Relaxed structures: Zr3Fe2Au

In Zr3Fe2Au, every Zr atom was replaced by Sc, Nb or Ta. Each began in the structure of Zr3Fe2Au, and the atoms and the lattice relaxed within its symmetry.

Zr3Fe2Au (P4/mmm), relaxed in HSE06:
{"group": "P4/mmm", "cell": {"a": 3.153, "c": 10.33}, "sites": [["Au", "1d", 0.5, 0.5, 0.5], ["Fe", "2h", 0.5, 0.5, 0.1538], ["Zr", "1a", 0, 0, 0], ["Zr", "2g", 0, 0, 0.3081]]}

Sc3Fe2Au (P4/mmm), relaxed in HSE06:
{"group": "P4/mmm", "cell": {"a": 3.2, "c": 9.621}, "sites": [["Au", "1d", 0.5, 0.5, 0.5], ["Fe", "2h", 0.5, 0.5, 0.1653], ["Sc", "1a", 0, 0, 0], ["Sc", "2g", 0, 0, 0.3078]]}

Nb3Fe2Au (P4/mmm), spin-polarized, relaxed in HSE06 (doubtful):
{"group": "P4/mmm", "cell": {"a": 3.012, "c": 10.679}, "sites": [["Au", "1d", 0.5, 0.5, 0.5], ["Fe", "2h", 0.5, 0.5, 0.1524], ["Nb", "1a", 0, 0, 0], ["Nb", "2g", 0, 0, 0.3111]]}

Ta3Fe2Au (P4/mmm), relaxed in HSE06 (doubtful: a missing or small moment may come from starting with too little spin, or none):
{"group": "P4/mmm", "cell": {"a": 2.882, "c": 10.918}, "sites": [["Au", "1d", 0.5, 0.5, 0.5], ["Fe", "2h", 0.5, 0.5, 0.1353], ["Ta", "1a", 0, 0, 0], ["Ta", "2g", 0, 0, 0.3003]]}

Ta3Fe2Au (P4/mmm), held on the lattice of Zr3Fe2Au, spin-polarized, relaxed in PBEsol:
{"group": "P4/mmm", "cell": {"a": 3.093, "c": 10.408}, "sites": [["Au", "1d", 0.5, 0.5, 0.5], ["Fe", "2h", 0.5, 0.5, 0.1457], ["Ta", "1a", 0, 0, 0], ["Ta", "2g", 0, 0, 0.3005]]}
